Relaxed structures from a DFT study of C on Si's site near the interface of SiO2 on the polar faces of 4H-SiC

They can include metastable forms and reference structures, such as a clean host or a free molecule. Learned potentials proposed many of the starting structures, and made any amorphous part.

A periodic cell (C92H8O63Si119, charge +1, net moment 1 μB), relaxed in r2SCAN:
282
Lattice="11.0972 0 0 -0.4268 11.089 0 -0.8096 0.6209 25.9901" pbc="T T T"
C 4.07 4.665 0.507
C 4.926 1.633 0.643
C 3.201 7.619 0.637
C 7.965 1.01 0.719
C 1.875 2.394 0.749
C 0.911 5.325 0.732
C 2.314 10.562 0.748
C 10.823 0.105 0.768
C 9.986 3.087 0.788
C 7.027 3.874 0.776
C 6.366 6.904 0.761
C 0.198 8.294 0.797
C 8.241 8.819 0.762
C 5.3 9.812 0.778
C 9.034 6.216 0.901
Si 3.627 2.909 1.228
Si 2.735 5.865 1.168
Si 6.592 2.155 1.338
Si 5.776 5.154 1.295
Si 4.933 8.076 1.33
Si 1.912 8.819 1.339
Si 7.038 10.265 1.261
Si 1.448 0.66 1.37
Si 0.585 3.589 1.377
Si 8.699 4.365 1.404
C 7.862 7.323 1.357
Si 9.961 9.465 1.373
Si 4.029 11.041 1.352
Si 9.62 1.377 1.491
Si -0.279 6.626 1.45
C 7.875 7.317 3.023
C 2.745 5.841 3.121
C 6.595 2.144 3.226
C 3.619 2.898 3.157
C 5.727 5.107 3.187
C 4.881 8.068 3.208
C 1.909 8.805 3.227
C 10.005 9.521 3.249
C 7.038 10.308 3.176
C 4.034 11.033 3.232
C 1.468 0.669 3.252
C 9.6 1.39 3.325
C 0.616 3.609 3.256
C 8.733 4.353 3.265
C -0.219 6.574 3.291
Si 6.17 0.424 3.85
Si 3.183 1.178 3.848
Si 5.309 3.384 3.832
Si 2.337 4.126 3.816
Si 7.438 5.613 3.8
Si 4.446 6.339 3.812
Si 1.497 7.075 3.848
Si 9.563 7.803 3.837
Si 6.604 8.559 3.779
Si 0.208 1.896 3.914
Si 8.294 2.631 3.886
Si 10.443 4.845 3.886
Si 3.61 9.306 3.856
Si 0.62 10.026 3.872
Si 8.727 10.751 3.885
C 6.173 0.411 5.743
C 5.316 3.378 5.734
C 2.344 4.123 5.729
C 7.446 5.611 5.708
C 4.452 6.34 5.716
C 1.494 7.073 5.742
C 9.57 7.803 5.734
C 6.603 8.553 5.695
C 3.186 1.17 5.752
C 0.202 1.895 5.789
C 8.296 2.631 5.765
C 10.445 4.847 5.762
C 3.612 9.301 5.75
C 0.624 10.027 5.766
C 8.726 10.755 5.766
Si 5.735 5.111 6.343
Si 1.484 0.665 6.4
Si 9.581 1.394 6.382
Si 6.588 2.132 6.373
Si 3.616 2.889 6.382
Si 0.641 3.626 6.378
Si 8.727 4.364 6.357
Si 2.763 5.841 6.378
Si -0.22 6.578 6.357
Si 7.867 7.325 6.351
Si 4.893 8.061 6.353
Si 1.912 8.796 6.386
Si 10.01 9.526 6.383
Si 7.021 10.269 6.378
Si 4.04 11.022 6.385
C 8.729 4.361 8.237
C 5.731 5.112 8.231
C -0.214 6.585 8.236
C 7.863 7.333 8.228
C 1.481 0.67 8.289
C 9.577 1.391 8.255
C 6.582 2.125 8.256
C 3.615 2.885 8.282
C 0.645 3.629 8.257
C 2.761 5.843 8.275
C 4.892 8.064 8.253
C 1.91 8.798 8.276
C 10.012 9.533 8.271
C 7.016 10.275 8.274
C 4.037 11.02 8.283
Si 6.995 3.856 8.836
Si 9.165 6.114 8.825
Si 7.876 0.913 8.915
Si 4.885 1.649 8.942
Si 1.912 2.4 8.928
Si 10.04 3.107 8.851
Si 4.038 4.607 8.916
Si 1.055 5.348 8.91
Si 6.168 6.83 8.886
Si 3.194 7.566 8.915
Si 0.201 8.3 8.901
Si 8.3 9.044 8.902
Si 5.313 9.781 8.92
Si 2.335 10.522 8.919
Si -0.661 11.264 8.908
C 10.052 3.095 10.714
C 6.985 3.848 10.687
C 9.163 6.12 10.674
C 7.879 0.921 10.825
C 1.909 2.41 10.832
C 4.04 4.61 10.823
C 1.053 5.344 10.82
C 6.168 6.83 10.783
C 3.196 7.569 10.822
C 0.195 8.296 10.791
C 8.297 9.046 10.797
C 5.311 9.784 10.826
C 2.329 10.525 10.806
C -0.666 11.274 10.8
C 4.881 1.65 10.87
Si 8.729 4.359 11.111
Si 1.472 0.677 11.421
Si 5.771 5.095 11.398
Si -0.258 6.563 11.407
Si 7.881 7.301 11.397
Si 1.897 8.801 11.43
Si 10.014 9.544 11.407
Si 9.586 1.426 11.464
Si 6.606 2.165 11.46
Si 3.601 2.903 11.511
Si 0.604 3.624 11.468
Si 2.765 5.846 11.464
Si 4.902 8.062 11.474
Si 7.02 10.28 11.452
Si 4.023 10.999 11.491
C 8.744 4.335 12.835
C 1.479 0.676 13.275
C 5.819 5.078 13.276
C -0.283 6.533 13.307
C 7.904 7.269 13.292
C 1.881 8.795 13.303
C 10.02 9.558 13.275
C 7.023 10.279 13.339
C 9.587 1.45 13.44
C 6.622 2.175 13.39
C 0.568 3.625 13.419
C 2.786 5.857 13.368
C 4.923 8.053 13.414
C 4.022 10.978 13.411
C 3.586 2.92 13.47
Si 7.638 5.438 13.814
Si 8.356 2.879 13.898
Si 10.197 4.793 13.868
Si 4.557 6.297 13.939
Si 1.423 7.072 13.913
Si 9.598 7.816 13.864
Si 0.62 10.046 13.904
Si 8.731 10.776 13.948
Si 6.169 0.429 13.985
Si 3.165 1.147 13.979
Si 0.228 1.873 14.013
Si 5.35 3.412 13.977
Si 6.665 8.526 13.981
Si 2.248 4.197 14.061
Si 3.558 9.214 14.052
C 8.719 4.408 15.162
H 1.264 7.143 15.359
O 9.541 7.947 15.492
O 0.676 10.214 15.548
O 6.054 0.447 15.598
O 2.961 1.028 15.608
O 5.518 3.622 15.606
O 4.798 6.158 15.565
O 6.994 8.562 15.611
O 8.738 10.518 15.578
O 0.434 1.659 15.671
O 1.99 4.483 15.674
O 3.333 8.935 15.666
Si 1.537 0.545 16.247
H 8.697 4.448 16.248
Si 8.491 9.008 16.154
Si 5.19 4.909 16.54
H 10.391 1.744 17.133
Si 2.4 5.128 17.119
O 2.449 6.745 17.109
Si 3.088 8.241 17.134
Si 6.219 0.745 17.169
O 7.439 1.788 17.338
O 3.88 4.557 17.418
O 6.28 5.278 17.667
O 8.768 8.954 17.718
O 4.878 1.434 17.784
O 4.552 8.175 17.803
O 1.235 11.504 17.846
O 6.093 10.395 17.866
O 10 1.506 17.985
O 2.099 9.106 18.081
O 1.502 4.574 18.344
Si 8.596 2.147 18.414
O 8.731 3.768 18.54
O 8.964 6.476 18.717
Si 5.593 9.063 18.651
Si 8.406 7.983 18.959
Si 1.494 10.325 18.964
O 6.793 8.062 19.059
Si 4.559 2.209 19.18
O 2.999 2.607 19.317
Si 5.889 5.035 19.266
O 5.5 3.477 19.421
Si 8.709 5.074 19.506
Si 1.879 3.705 19.678
H 4.833 5.927 19.734
O 0.079 10.019 19.672
O 8.139 1.449 19.805
O 4.875 9.56 19.995
O 0.524 2.994 20.217
O 7.232 5.232 20.15
O 2.524 10.662 20.19
O 4.974 1.168 20.339
O 9.067 8.584 20.292
O 9.8 4.865 20.674
Si 4.077 10.76 20.701
Si -0.994 9.696 20.835
O 2.412 4.671 20.898
Si 8.664 1.158 21.3
Si -0.519 3.595 21.318
O 9.258 10.986 21.326
O 9.514 2.471 21.752
O 0.987 6.685 21.8
O -0.222 9.046 22.107
Si 1.629 5.248 22.202
O 7.366 0.905 22.257
O 4.543 10.64 22.254
O 0.404 4.202 22.53
Si 0.166 7.654 22.802
Si 5.64 11.49 23.111
O 9.894 6.884 23.273
O 2.538 5.524 23.519
O 5.228 1.545 23.86
O 8.755 4.525 24.142
O 1.154 7.907 24.074
O 4.113 3.702 24.231
O 6.7 8.227 24.2
O 9.753 2.064 24.339
O 2.386 10.107 24.334
O -0.015 11.258 24.337
O 2.62 1.581 24.36
O 5.103 5.986 24.354
O 3.98 8.177 24.351
O 8.7 10.368 24.406
O 6.176 10.631 24.369
Si 9.486 5.957 24.524
Si 3.689 5.184 24.61
Si 4.074 2.201 24.746
Si 5.393 7.507 24.849
Si 2.462 8.553 24.778
Si 7.321 9.603 24.864
Si 1.494 11.316 24.89
Si 9.618 11.646 24.896
Si 8.772 3.156 25.049
O 7.435 2.145 25.326
O -0.179 5.724 25.304
O 8.448 6.841 25.445
H 0.987 3.023 25.643
H 6.257 4.497 25.672
H -0.642 8.86 25.693
H 4.464 10.435 25.677

A periodic cell (C92H8O63Si119, charge -1, net moment 1 μB), relaxed in r2SCAN:
282
Lattice="11.0972 0 0 -0.4268 11.089 0 -0.8096 0.6209 25.9901" pbc="T T T"
C 4.071 4.663 0.497
C 4.928 1.635 0.634
C 3.202 7.623 0.632
C 7.965 1.013 0.718
C 1.878 2.396 0.742
C 0.917 5.326 0.733
C 2.315 10.564 0.744
C 10.826 0.105 0.76
C 9.987 3.091 0.779
C 7.026 3.878 0.775
C 6.369 6.905 0.754
C 0.198 8.297 0.795
C 8.243 8.821 0.755
C 5.304 9.812 0.776
C 9.032 6.221 0.901
Si 3.629 2.909 1.223
Si 2.743 5.865 1.169
Si 6.596 2.156 1.338
Si 5.773 5.158 1.299
C 7.867 7.316 1.343
Si 4.936 8.072 1.334
Si 1.913 8.819 1.337
Si 7.043 10.263 1.268
Si 1.449 0.664 1.369
Si 0.59 3.588 1.377
Si 8.701 4.368 1.403
Si -0.279 6.623 1.449
Si 9.962 9.466 1.373
Si 4.034 11.041 1.351
Si 9.624 1.376 1.488
C 7.875 7.315 3.017
C 2.749 5.841 3.117
C 1.468 0.665 3.247
C 6.594 2.143 3.22
C 3.619 2.898 3.15
C 5.727 5.107 3.184
C 4.882 8.068 3.206
C 1.91 8.802 3.221
C 10.004 9.521 3.246
C 7.038 10.304 3.175
C 4.034 11.034 3.226
C 9.598 1.39 3.32
C 0.617 3.607 3.252
C 8.734 4.35 3.26
C -0.22 6.574 3.287
Si 6.172 0.418 3.843
Si 3.185 1.174 3.843
Si 5.313 3.38 3.827
Si 2.338 4.123 3.811
Si 7.441 5.608 3.798
Si 4.448 6.337 3.802
Si 1.497 7.069 3.842
Si 9.565 7.797 3.831
Si 6.605 8.553 3.774
Si 3.613 9.304 3.85
Si 0.208 1.893 3.903
Si 8.293 2.628 3.881
Si 10.445 4.842 3.879
Si 0.623 10.02 3.867
Si 8.727 10.748 3.877
C 6.171 0.405 5.738
C 3.184 1.161 5.748
C 5.313 3.369 5.729
C 2.344 4.113 5.723
C 7.445 5.602 5.704
C 4.451 6.331 5.711
C 1.492 7.064 5.736
C 9.569 7.795 5.729
C 6.603 8.543 5.692
C 3.609 9.291 5.745
C 0.201 1.886 5.782
C 8.295 2.623 5.76
C 10.443 4.839 5.757
C 0.622 10.018 5.761
C 8.725 10.747 5.761
Si 8.723 4.358 6.35
Si 5.735 5.104 6.336
Si -0.221 6.573 6.349
Si 7.865 7.318 6.343
Si 4.891 8.056 6.345
Si 1.483 0.657 6.391
Si 9.578 1.387 6.373
Si 6.586 2.128 6.366
Si 3.614 2.882 6.373
Si 0.64 3.62 6.369
Si 2.76 5.835 6.368
Si 1.909 8.789 6.377
Si 10.008 9.518 6.374
Si 7.016 10.262 6.369
Si 4.038 11.014 6.377
C 9.577 1.388 8.249
C 0.646 3.623 8.25
C 8.73 4.357 8.235
C 5.731 5.109 8.227
C -0.215 6.581 8.232
C 7.864 7.329 8.226
C 4.892 8.06 8.248
C 1.48 0.666 8.285
C 6.583 2.121 8.253
C 3.615 2.883 8.279
C 2.761 5.838 8.27
C 1.911 8.793 8.272
C 10.012 9.53 8.267
C 7.016 10.271 8.269
C 4.036 11.018 8.278
Si 10.039 3.105 8.839
Si 6.995 3.855 8.824
Si 9.163 6.111 8.817
Si 7.875 0.911 8.902
Si 4.885 1.647 8.93
Si 1.911 2.398 8.916
Si 4.038 4.608 8.906
Si 1.053 5.345 8.895
Si 6.166 6.829 8.876
Si 3.194 7.562 8.903
Si 0.2 8.299 8.888
Si 8.298 9.043 8.892
Si 5.312 9.78 8.906
Si 2.334 10.52 8.906
Si -0.664 11.262 8.897
C 10.052 3.097 10.705
C 6.988 3.85 10.681
C 9.164 6.12 10.671
C 7.881 0.922 10.819
C 1.911 2.409 10.827
C 4.042 4.61 10.819
C 1.054 5.344 10.812
C 6.17 6.83 10.78
C 3.197 7.569 10.816
C 0.197 8.297 10.785
C 8.299 9.047 10.792
C 5.313 9.783 10.819
C 2.33 10.525 10.801
C -0.664 11.273 10.794
C 4.883 1.65 10.863
Si 8.735 4.355 11.102
Si 1.474 0.675 11.407
Si 9.591 1.425 11.446
Si 6.608 2.164 11.444
Si 5.774 5.092 11.386
Si 2.768 5.843 11.448
Si -0.255 6.561 11.392
Si 7.885 7.3 11.385
Si 1.9 8.799 11.415
Si 10.016 9.543 11.393
Si 7.023 10.279 11.437
Si 3.605 2.901 11.494
Si 0.605 3.621 11.451
Si 4.905 8.059 11.458
Si 4.026 10.997 11.474
C 8.74 4.336 12.829
C 1.479 0.673 13.27
C 5.817 5.075 13.272
C -0.283 6.531 13.298
C 7.902 7.268 13.287
C 1.881 8.792 13.296
C 10.019 9.556 13.269
C 7.022 10.277 13.333
C 9.586 1.45 13.432
C 6.622 2.174 13.383
C 0.567 3.623 13.413
C 2.784 5.855 13.36
C 4.921 8.051 13.409
C 4.022 10.976 13.403
C 3.584 2.917 13.465
Si 7.637 5.436 13.804
Si 9.599 7.812 13.848
Si 8.357 2.874 13.887
Si 10.197 4.791 13.854
Si 4.555 6.294 13.922
Si 1.422 7.068 13.897
Si 0.62 10.04 13.89
Si 8.731 10.775 13.931
Si 6.171 0.427 13.966
Si 3.165 1.143 13.963
Si 0.227 1.87 13.995
Si 5.35 3.408 13.96
Si 2.249 4.191 14.043
Si 6.664 8.523 13.966
Si 3.559 9.212 14.033
C 8.721 4.402 15.155
H 1.264 7.139 15.345
O 9.541 7.943 15.483
O 0.676 10.207 15.541
O 6.055 0.444 15.588
O 2.961 1.025 15.6
O 5.51 3.615 15.599
O 4.788 6.156 15.558
O 6.991 8.562 15.605
O 8.738 10.518 15.569
O 0.429 1.653 15.663
O 2.002 4.474 15.667
O 3.334 8.938 15.658
Si 8.491 9.005 16.134
Si 1.536 0.541 16.227
H 8.702 4.443 16.241
Si 5.188 4.906 16.521
H 10.38 1.724 17.099
Si 2.405 5.125 17.103
O 2.45 6.743 17.108
Si 3.087 8.24 17.115
Si 6.214 0.747 17.151
O 7.432 1.791 17.337
O 3.886 4.561 17.42
O 6.28 5.274 17.654
O 8.766 8.953 17.703
O 4.874 1.438 17.769
O 4.549 8.175 17.795
O 1.234 11.499 17.832
O 6.086 10.403 17.863
O 10 1.51 17.963
O 2.101 9.1 18.075
O 1.505 4.575 18.333
Si 8.597 2.144 18.402
O 8.73 3.765 18.54
Si 5.589 9.065 18.639
O 8.96 6.476 18.711
Si 8.405 7.986 18.942
Si 1.495 10.324 18.949
O 6.792 8.066 19.049
Si 4.556 2.208 19.166
Si 5.885 5.033 19.248
O 2.996 2.607 19.311
O 5.497 3.476 19.415
Si 8.705 5.073 19.5
Si 1.878 3.709 19.668
H 4.831 5.925 19.72
O 0.082 10.018 19.663
O 8.148 1.441 19.793
O 4.871 9.557 19.986
O 7.225 5.233 20.137
O 0.52 3.001 20.202
O 2.526 10.663 20.176
O 4.974 1.165 20.321
O 9.067 8.587 20.275
O 9.795 4.867 20.669
Si 4.077 10.759 20.694
Si -0.991 9.691 20.829
O 2.412 4.672 20.888
Si 8.664 1.154 21.295
Si -0.52 3.596 21.312
O 9.26 10.983 21.314
O 9.515 2.469 21.735
O 0.985 6.679 21.791
O -0.221 9.035 22.093
O 7.36 0.906 22.238
Si 1.634 5.248 22.201
O 4.547 10.642 22.241
O 0.409 4.196 22.517
Si 0.169 7.647 22.805
Si 5.639 11.494 23.112
O 9.897 6.879 23.266
O 2.545 5.521 23.509
O 5.219 1.55 23.841
O 8.771 4.52 24.122
O 1.166 7.908 24.059
O 4.114 3.703 24.212
O 6.694 8.236 24.19
O 2.623 1.579 24.348
O 9.75 2.062 24.327
O 5.099 5.992 24.336
O 3.98 8.182 24.341
O 2.381 10.109 24.321
O -0.014 11.261 24.326
O 8.697 10.374 24.389
O 6.18 10.634 24.357
Si 9.49 5.953 24.53
Si 3.692 5.182 24.616
Si 4.072 2.205 24.748
Si 2.465 8.56 24.785
Si 5.391 7.509 24.852
Si 7.324 9.605 24.868
Si 1.493 11.318 24.894
Si 9.62 11.647 24.899
Si 8.773 3.157 25.05
O 7.432 2.155 25.313
O -0.17 5.727 25.294
O 8.443 6.833 25.433
H 0.988 3.026 25.637
H 6.258 4.501 25.671
H -0.644 8.863 25.691
H 4.466 10.435 25.675

A periodic cell (C92H8O63Si119, charge +1, net moment 1 μB), relaxed in r2SCAN:
282
Lattice="11.0972 0 0 -0.4268 11.089 0 -0.8096 0.6209 25.9901" pbc="T T T"
O 9.683 5.677 0.337
C 4.161 4.673 0.486
C 6.209 7.013 0.49
C 4.967 1.672 0.624
C 3.203 7.631 0.587
C 8.152 8.958 0.583
C 10.834 0.049 0.741
C 7.984 1.049 0.727
C 1.937 2.357 0.748
C 7.134 3.96 0.707
C 0.154 8.228 0.738
C 5.293 9.864 0.747
C 2.319 10.55 0.73
C 10.081 3.003 0.809
C 1.111 5.247 0.753
C 7.482 7.654 1.003
Si 3.679 2.922 1.224
Si 5.864 5.23 1.247
Si 2.857 5.853 1.17
Si 7.013 10.343 1.238
Si 6.638 2.215 1.321
Si 8.832 4.3 1.331
Si -0.129 6.515 1.346
Si 4.888 8.136 1.278
Si 1.905 8.803 1.308
Si 9.926 9.414 1.343
Si 4.037 11.075 1.341
Si 1.467 0.634 1.363
Si 0.681 3.536 1.41
Si 9.662 1.321 1.501
C 7.928 7.001 2.062
C 3.664 2.904 3.146
C 2.811 5.84 3.112
C 1.497 0.656 3.239
C 6.637 2.165 3.203
C 8.803 4.37 3.203
C 5.8 5.138 3.162
C -0.208 6.538 3.201
C 4.941 8.068 3.171
C 1.934 8.79 3.192
C 10.02 9.486 3.229
C 7.069 10.3 3.16
C 4.063 11.04 3.216
C 9.64 1.365 3.325
C 0.67 3.589 3.269
C 7.963 7.306 3.451
Si 6.205 0.432 3.837
Si 3.217 1.179 3.844
Si 5.353 3.402 3.82
Si 2.391 4.122 3.821
Si 4.507 6.346 3.813
Si 1.539 7.055 3.811
Si 3.646 9.301 3.835
Si 0.247 1.878 3.923
Si 8.346 2.624 3.862
Si 10.496 4.824 3.885
Si 7.493 5.558 3.904
Si 9.675 7.792 3.944
Si 6.628 8.581 3.869
Si 0.647 10.014 3.856
Si 8.757 10.729 3.893
C 6.204 0.415 5.731
C 3.214 1.169 5.743
C 8.335 2.629 5.745
C 5.346 3.38 5.723
C 2.379 4.12 5.725
C 4.496 6.34 5.716
C 1.52 7.06 5.712
C 3.639 9.295 5.732
C 0.233 1.888 5.788
C 10.476 4.845 5.757
C 7.477 5.563 5.778
C 9.645 7.799 5.801
C 6.618 8.566 5.752
C 0.651 10.022 5.751
C 8.756 10.74 5.77
Si 1.514 0.66 6.398
Si 9.611 1.386 6.381
Si 6.619 2.137 6.365
Si 3.647 2.887 6.38
Si 0.675 3.62 6.38
Si 8.766 4.346 6.388
Si 5.76 5.101 6.373
Si 2.799 5.839 6.372
Si -0.173 6.565 6.388
Si 7.901 7.315 6.374
Si 4.914 8.063 6.376
Si 1.936 8.789 6.371
Si 10.049 9.529 6.412
Si 7.045 10.277 6.402
Si 4.068 11.021 6.377
C 6.609 2.125 8.248
C 5.749 5.107 8.248
C 7.89 7.328 8.243
C 1.506 0.664 8.283
C 9.602 1.388 8.252
C 3.642 2.882 8.277
C 0.672 3.623 8.255
C 8.763 4.349 8.255
C 2.786 5.839 8.27
C -0.18 6.572 8.253
C 4.91 8.061 8.265
C 1.933 8.79 8.263
C 10.039 9.534 8.286
C 7.04 10.28 8.287
C 4.061 11.016 8.273
Si 7.018 3.854 8.844
Si 9.19 6.109 8.837
Si 7.899 0.917 8.92
Si 4.909 1.648 8.937
Si 1.938 2.395 8.924
Si 10.068 3.1 8.859
Si 4.057 4.604 8.922
Si 1.082 5.34 8.918
Si 6.188 6.828 8.897
Si 3.212 7.562 8.918
Si 0.225 8.297 8.906
Si 8.321 9.045 8.911
Si 5.332 9.782 8.925
Si 2.357 10.517 8.911
Si -0.638 11.264 8.913
C 10.071 3.092 10.716
C 7.003 3.846 10.692
C 9.181 6.117 10.682
C 7.896 0.922 10.828
C 1.927 2.405 10.829
C 4.055 4.606 10.828
C 1.071 5.339 10.824
C 6.184 6.828 10.791
C 3.21 7.564 10.822
C 0.212 8.293 10.793
C 8.312 9.044 10.803
C 5.326 9.782 10.828
C 2.345 10.52 10.799
C -0.65 11.273 10.801
C 4.899 1.647 10.866
Si 8.75 4.351 11.114
Si 1.49 0.672 11.416
Si 5.788 5.09 11.402
Si -0.239 6.559 11.408
Si 7.899 7.298 11.402
Si 1.913 8.797 11.425
Si 10.03 9.541 11.405
Si 9.604 1.423 11.462
Si 6.622 2.162 11.461
Si 3.618 2.897 11.508
Si 0.623 3.618 11.464
Si 2.781 5.841 11.465
Si 4.917 8.059 11.474
Si 7.035 10.279 11.451
Si 4.036 10.996 11.485
C 8.75 4.337 12.838
C 1.486 0.675 13.272
C 5.826 5.08 13.283
C -0.274 6.533 13.309
C 7.911 7.271 13.299
C 1.887 8.795 13.297
C 10.025 9.557 13.273
C 7.028 10.281 13.341
C 9.593 1.451 13.435
C 6.629 2.176 13.394
C 0.576 3.623 13.413
C 2.793 5.856 13.368
C 4.927 8.054 13.417
C 4.025 10.979 13.406
C 3.592 2.916 13.473
Si 7.647 5.437 13.815
Si 8.366 2.877 13.895
Si 10.207 4.791 13.865
Si 4.561 6.298 13.937
Si 1.431 7.072 13.906
Si 9.606 7.815 13.865
Si 0.625 10.042 13.893
Si 8.738 10.778 13.942
Si 6.171 0.43 13.977
Si 3.168 1.143 13.98
Si 0.233 1.872 13.998
Si 5.356 3.412 13.977
Si 6.67 8.527 13.979
Si 3.561 9.216 14.043
Si 2.254 4.193 14.053
C 8.732 4.405 15.163
H 1.268 7.151 15.351
O 9.545 7.952 15.497
O 0.665 10.207 15.54
O 6.024 0.451 15.592
O 2.947 1.018 15.613
O 5.509 3.626 15.611
O 4.782 6.162 15.569
O 6.993 8.571 15.614
O 8.743 10.526 15.575
O 0.422 1.66 15.66
O 1.983 4.478 15.667
O 3.314 8.945 15.659
Si 8.492 9.016 16.146
Si 1.514 0.541 16.233
H 8.713 4.448 16.249
Si 5.169 4.911 16.538
H 10.365 1.764 17.083
Si 2.379 5.13 17.108
O 2.43 6.745 17.104
Si 3.045 8.249 17.117
Si 6.166 0.788 17.152
O 7.396 1.826 17.308
O 3.858 4.558 17.423
O 4.83 1.512 17.746
O 6.25 5.291 17.674
O 8.751 8.971 17.718
O 4.5 8.203 17.806
O 1.161 11.494 17.841
O 9.969 1.548 17.939
O 6.021 10.448 17.883
O 2.03 9.094 18.062
O 1.461 4.595 18.332
Si 8.562 2.175 18.37
O 8.693 3.792 18.545
Si 5.542 9.094 18.64
O 8.924 6.491 18.714
Si 8.356 7.995 18.94
Si 1.419 10.308 18.943
O 6.745 8.087 19.028
Si 4.509 2.258 19.157
Si 5.848 5.064 19.268
O 2.955 2.667 19.357
O 5.461 3.509 19.446
Si 8.663 5.094 19.507
O 8.106 1.454 19.75
Si 1.81 3.751 19.683
H 4.791 5.96 19.731
O 0.038 9.973 19.714
O 4.83 9.568 20.003
O 2.459 10.675 20.148
O 0.463 3.013 20.214
O 7.189 5.266 20.157
O 4.928 1.177 20.275
O 8.984 8.582 20.298
Si 4.003 10.783 20.644
O 9.743 4.88 20.692
Si 10.02 9.684 20.848
O 2.268 4.758 20.91
Si 8.6 1.167 21.248
Si -0.589 3.591 21.315
O 9.194 10.999 21.3
O 9.432 2.477 21.738
O 0.713 6.646 21.952
O 7.28 0.927 22.174
O -0.413 9.028 22.183
O 4.401 10.713 22.213
Si 1.497 5.253 22.254
O 0.318 4.151 22.567
Si -0.001 7.688 22.95
Si 5.549 11.529 23.015
O 2.461 5.541 23.532
O 9.757 7.027 23.703
O 5.234 1.586 23.853
O 1.082 7.981 24.116
O 3.903 8.188 24.105
O 4.08 3.72 24.18
O 5.068 6.003 24.204
O 6.763 8.185 24.155
O 6.076 10.574 24.198
O 9.804 2.074 24.314
O 8.758 4.555 24.266
O 2.404 10.142 24.31
O 8.667 10.431 24.286
O -0.006 11.233 24.315
O 2.616 1.603 24.365
Si 3.671 5.202 24.564
Si 5.313 7.548 24.627
Si 4.07 2.233 24.732
Si 2.452 8.583 24.72
Si 7.285 9.669 24.711
Si 9.615 5.841 24.782
Si 1.499 11.33 24.879
Si 9.629 11.641 24.859
Si 8.822 3.112 25.079
O 7.483 2.125 25.321
O 0.041 5.577 25.313
H 1.027 3.012 25.645
H 6.317 4.536 25.603
H -0.644 8.859 25.633
H 4.461 10.5 25.644
